Relaxed point defects in SrPd9Hg2 (I4/mmm)

Each is one defect in a periodic cell, named by the atoms that it adds and removes. Nearby atoms may have rearranged, and its site needn't be the most stable one. Unless it was free, the lattice is the bulk crystal's, which may come from another functional.

One interstitial H atom (HHg4Pd18Sr2), relaxed in r2SCAN with the lattice free:
25
Lattice="4.0676 4.0676 0 4.0971 -4.0971 0.0054 6.1372 -6.1372 -12.2909" pbc="T T T"
Pd 12.242 -4.161 -12.23
Pd 8.149 -6.159 -10.128
Pd 6.108 -4.121 -10.135
Pd 10.173 -4.135 -10.128
Pd 8.135 -2.094 -10.135
Pd 8.142 -4.128 -8.176
Pd 12.227 -4.145 -8.197
Hg 6.096 -2.082 -8.18
Hg 10.174 -2.093 -8.181
Pd 8.15 -6.176 -6.233
Pd 6.101 -4.123 -6.225
Pd 10.19 -4.136 -6.233
Pd 8.137 -2.087 -6.225
Hg 8.156 -4.142 -4.288
Pd 6.1 -2.086 -4.268
Pd 10.186 -2.105 -4.266
Hg 8.125 -0.044 -4.282
Pd 6.117 -4.104 -2.325
Pd 4.075 -2.081 -2.307
Pd 8.118 -2.103 -2.325
Pd 6.095 -0.061 -2.307
H 5.637 2.445 -1.604
Pd 6.091 -2.077 -0.08
Sr 8.138 -0.056 -0.07
Sr 4.046 -0.032 -0.074
